Relaxed point defects in ErVO4 (I41/a)

Each is one defect in a periodic cell, named by the atoms that it adds and removes. Nearby atoms may have rearranged, and its site needn't be the most stable one. Unless it was free, the lattice is the bulk crystal's, which may come from another functional.

One interstitial Ni atom (Er10NiO40V10, charge +2, atomic moments summing to 1.9 μB), loosely relaxed in r2SCAN:
61
Lattice="7.484 2.4947 -5.5294 -2.4947 7.484 -5.5294 7.484 2.4947 5.5294" pbc="T T T"
O 4.198 7.51 -7.841
O 5.736 10.005 -7.824
Er 7.486 6.239 -6.891
V 4.98 8.744 -6.915
O 8.739 9.418 -6.151
O 1.275 7.997 -6.026
O 6.238 7.966 -5.999
O 3.711 9.517 -6.025
O 1.259 5.483 -5.086
O 3.712 6.998 -5.081
O 6.262 5.485 -5.035
O -1.286 6.996 -5.031
O 8.776 7.061 -4.973
O 11.163 10.409 -4.971
Ni 9.97 8.735 -4.779
Er 2.456 3.709 -4.198
Er 7.477 3.746 -4.161
V 4.961 6.227 -4.17
V 0.015 6.252 -4.168
Er 2.515 8.775 -4.199
V 10.011 6.175 -4.076
Er 7.245 8.706 -4.087
V 9.93 11.295 -4.07
O 5.725 2.594 -3.254
O 9.23 4.901 -3.252
O 10.794 7.623 -3.341
O 9.145 9.846 -3.339
O -0.712 5.009 -3.199
O 4.161 5.004 -3.241
O 0.814 7.477 -3.24
O 5.682 7.471 -3.2
O 3.281 2.425 -2.377
O 1.723 4.864 -2.383
O 11.679 5.062 -2.371
O 3.251 7.617 -2.382
O 6.726 4.967 -2.294
O 8.26 7.462 -2.315
O 13.232 7.545 -2.239
O 6.71 9.922 -2.236
V 2.485 6.242 -1.693
V 2.479 1.243 -1.386
Er 9.967 3.72 -1.408
Er 4.988 3.771 -1.41
V 7.476 6.232 -1.387
V 12.473 6.249 -1.384
Er 4.974 8.733 -1.361
Er 9.972 8.733 -1.369
O 3.716 5.558 -0.625
O 1.239 2.043 -0.477
O 13.718 5.449 -0.48
O 8.747 5.458 -0.499
O 6.218 7.007 -0.469
O 11.184 6.978 -0.491
O 3.73 3.033 0.445
O 11.224 4.462 0.449
O 8.787 3.004 0.46
O 6.167 4.491 0.462
V 7.477 3.746 1.335
Er 5.207 6.272 1.442
O 6.767 2.481 2.26
O 8.186 5.012 2.261

One interstitial Ni atom (Er10NiO40V10, charge +4), loosely relaxed in r2SCAN:
61
Lattice="7.484 2.4947 -5.5294 -2.4947 7.484 -5.5294 7.484 2.4947 5.5294" pbc="T T T"
O 4.197 7.531 -7.794
O 5.713 9.999 -7.822
Er 7.493 6.233 -6.881
V 4.991 8.743 -6.88
O 8.808 9.367 -6.063
O 1.255 7.959 -5.997
O 6.277 7.957 -5.997
O 3.705 9.526 -6.009
O 1.263 5.48 -5.055
O 6.289 5.492 -5.011
O -1.301 6.983 -5.01
O 3.723 6.995 -5.05
O 8.942 7.156 -4.817
O 11.003 10.306 -4.805
Ni 9.976 8.732 -4.726
Er 2.433 3.72 -4.201
Er 7.483 3.743 -4.189
Er 2.549 8.761 -4.2
V 4.964 6.204 -4.145
V 0.026 6.268 -4.145
Er 7.202 8.635 -4.066
V 10.167 6.085 -3.969
V 9.777 11.382 -3.959
O 10.85 7.76 -3.407
O 9.098 9.698 -3.404
O 5.725 2.652 -3.308
O 9.239 4.84 -3.3
O -0.661 5.027 -3.164
O 4.135 5.031 -3.157
O 0.849 7.447 -3.162
O 5.645 7.447 -3.164
O 3.435 2.205 -2.522
O 11.539 5.274 -2.519
O 1.754 4.826 -2.342
O 6.761 4.965 -2.291
O 8.275 7.432 -2.27
O 3.234 7.649 -2.342
O 13.23 7.584 -2.218
O 6.727 9.877 -2.212
V 2.495 6.238 -1.718
V 2.493 1.198 -1.394
Er 9.91 3.696 -1.392
Er 5.06 3.789 -1.392
V 7.478 6.226 -1.35
V 12.472 6.287 -1.395
Er 4.983 8.735 -1.352
Er 9.978 8.727 -1.332
O 1.293 2.068 -0.511
O 8.764 5.441 -0.48
O 13.68 5.419 -0.518
O 3.665 5.604 -0.534
O 6.191 7.011 -0.466
O 11.216 7.009 -0.464
O 3.734 3.002 0.391
O 11.232 4.488 0.393
O 8.789 2.975 0.478
O 6.181 4.511 0.481
V 7.487 3.743 1.349
Er 5.265 6.335 1.463
O 6.756 2.493 2.285
O 8.215 4.99 2.289

One interstitial Ni atom (Er10NiO40V10, atomic moments summing to 3.8 μB), loosely relaxed in r2SCAN:
61
Lattice="7.484 2.4947 -5.5294 -2.4947 7.484 -5.5294 7.484 2.4947 5.5294" pbc="T T T"
O 4.213 7.498 -7.81
O 5.768 9.986 -7.8
Er 7.528 6.266 -6.852
V 4.985 8.743 -6.898
O 8.735 9.436 -6.144
O 1.289 7.966 -6.021
O 6.232 7.956 -5.979
O 3.729 9.514 -6
O 1.269 5.475 -5.08
O 3.719 7 -5.077
O 6.248 5.472 -5.01
O -1.261 7.002 -5.007
O 8.724 7.081 -4.941
O 11.222 10.384 -4.944
Ni 9.974 8.732 -4.782
Er 2.459 3.7 -4.176
Er 2.523 8.778 -4.176
Er 7.482 3.743 -4.113
V 10.02 6.142 -4.071
V 0.027 6.229 -4.148
V 4.962 6.243 -4.148
Er 7.305 8.712 -4.092
V 9.934 11.32 -4.067
O 10.81 7.635 -3.34
O 9.144 9.831 -3.338
O 5.754 2.634 -3.218
O 9.208 4.853 -3.214
O -0.726 4.994 -3.195
O 4.139 5.028 -3.229
O 0.844 7.451 -3.233
O 5.71 7.482 -3.195
O 3.281 2.416 -2.353
O 1.705 4.804 -2.367
O 3.284 7.667 -2.369
O 6.703 4.979 -2.269
O 11.69 5.064 -2.346
O 8.258 7.468 -2.281
O 13.253 7.541 -2.213
O 6.703 9.921 -2.211
V 2.496 6.236 -1.737
V 2.49 1.234 -1.362
Er 10.009 3.715 -1.381
Er 4.958 3.767 -1.378
V 7.483 6.227 -1.369
V 12.475 6.253 -1.362
Er 9.98 8.728 -1.408
Er 4.948 8.703 -1.324
O 3.741 5.532 -0.614
O 1.248 2.039 -0.452
O 13.723 5.448 -0.457
O 8.742 5.454 -0.474
O 11.183 6.999 -0.486
O 6.237 7.013 -0.447
O 3.8 2.98 0.451
O 8.775 2.991 0.473
O 6.195 4.497 0.475
O 11.169 4.504 0.453
V 7.485 3.742 1.355
Er 5.159 6.258 1.436
O 6.765 2.491 2.287
O 8.201 4.995 2.289

One interstitial Ni atom (Er10NiO40V10, charge +1, atomic moments summing to 2.9 μB), loosely relaxed in r2SCAN:
61
Lattice="7.484 2.4947 -5.5294 -2.4947 7.484 -5.5294 7.484 2.4947 5.5294" pbc="T T T"
O 4.211 7.497 -7.829
O 5.754 10.001 -7.814
Er 7.499 6.252 -6.876
V 4.983 8.744 -6.916
O 8.733 9.425 -6.162
O 1.272 7.978 -6.037
O 6.232 7.965 -5.993
O 3.715 9.508 -6.023
O 1.262 5.481 -5.09
O 3.705 6.995 -5.084
O 6.257 5.484 -5.031
O -1.284 7.001 -5.028
O 8.747 7.08 -4.969
O 11.184 10.392 -4.962
Ni 9.968 8.738 -4.791
Er 2.464 3.702 -4.205
V 0.016 6.247 -4.172
V 4.957 6.232 -4.17
Er 2.51 8.777 -4.206
Er 7.476 3.747 -4.145
V 10.016 6.151 -4.093
Er 7.265 8.706 -4.087
V 9.92 11.32 -4.067
O 10.791 7.627 -3.358
O 9.14 9.829 -3.352
O 5.756 2.618 -3.239
O 9.208 4.885 -3.24
O -0.713 5.008 -3.201
O 4.153 5.01 -3.243
O 0.82 7.472 -3.249
O 5.677 7.478 -3.202
O 3.293 2.414 -2.387
O 1.723 4.847 -2.378
O 11.683 5.056 -2.371
O 3.251 7.626 -2.379
O 6.712 4.98 -2.286
O 8.24 7.477 -2.299
O 13.243 7.541 -2.242
O 6.692 9.927 -2.232
V 2.487 6.237 -1.699
V 2.482 1.243 -1.39
Er 9.98 3.736 -1.403
Er 4.985 3.756 -1.407
V 7.473 6.235 -1.38
V 12.472 6.248 -1.388
Er 9.971 8.731 -1.404
Er 4.953 8.721 -1.339
O 3.723 5.546 -0.628
O 1.251 2.052 -0.474
O 8.747 5.466 -0.498
O 13.72 5.455 -0.48
O 6.218 7.012 -0.459
O 11.185 6.991 -0.505
O 3.776 3.012 0.427
O 11.184 4.483 0.433
O 8.772 3.002 0.465
O 6.188 4.497 0.463
V 7.479 3.747 1.351
Er 5.181 6.275 1.439
O 6.754 2.482 2.269
O 8.2 5.011 2.273

One interstitial Ni atom (Er10NiO40V10, charge +3, atomic moments summing to 1 μB), loosely relaxed in r2SCAN:
61
Lattice="7.484 2.4947 -5.5294 -2.4947 7.484 -5.5294 7.484 2.4947 5.5294" pbc="T T T"
O 4.171 7.539 -7.845
O 5.726 10.006 -7.828
Er 7.473 6.224 -6.887
V 4.977 8.748 -6.912
O 8.808 9.389 -6.089
O 1.279 7.981 -6.017
O 6.246 7.963 -6.013
O 3.707 9.527 -6.024
O 1.258 5.477 -5.073
O 3.715 7.004 -5.068
O 6.242 5.48 -5.023
O -1.268 7 -5.022
O 8.784 7.026 -4.948
O 11.151 10.445 -4.942
Ni 9.973 8.739 -4.749
Er 2.446 3.701 -4.199
Er 7.477 3.746 -4.175
V 4.949 6.223 -4.15
V 0.027 6.257 -4.151
Er 2.524 8.783 -4.2
V 10.021 6.142 -4.064
Er 7.219 8.668 -4.094
V 9.917 11.332 -4.055
O 10.799 7.712 -3.422
O 9.141 9.755 -3.422
O 5.716 2.643 -3.276
O 9.237 4.858 -3.272
O -0.699 5.018 -3.186
O 4.115 5.045 -3.17
O 0.855 7.442 -3.176
O 5.67 7.464 -3.186
O 3.342 2.334 -2.44
O 1.719 4.844 -2.368
O 11.622 5.147 -2.43
O 3.255 7.635 -2.369
O 6.734 4.967 -2.299
O 8.287 7.433 -2.319
O 13.203 7.57 -2.242
O 6.741 9.896 -2.24
V 2.486 6.24 -1.736
V 2.49 1.222 -1.393
Er 9.951 3.715 -1.403
Er 5.006 3.775 -1.404
V 7.478 6.228 -1.384
V 12.463 6.269 -1.39
Er 4.988 8.75 -1.358
Er 9.973 8.731 -1.354
O 3.648 5.588 -0.556
O 1.25 2.036 -0.504
O 8.75 5.447 -0.498
O 13.709 5.456 -0.507
O 6.21 7.011 -0.482
O 11.181 6.992 -0.481
O 3.711 3.024 0.419
O 11.243 4.471 0.423
O 8.794 2.994 0.461
O 6.16 4.499 0.464
V 7.477 3.745 1.326
Er 5.234 6.308 1.437
O 6.771 2.487 2.263
O 8.182 5.004 2.264
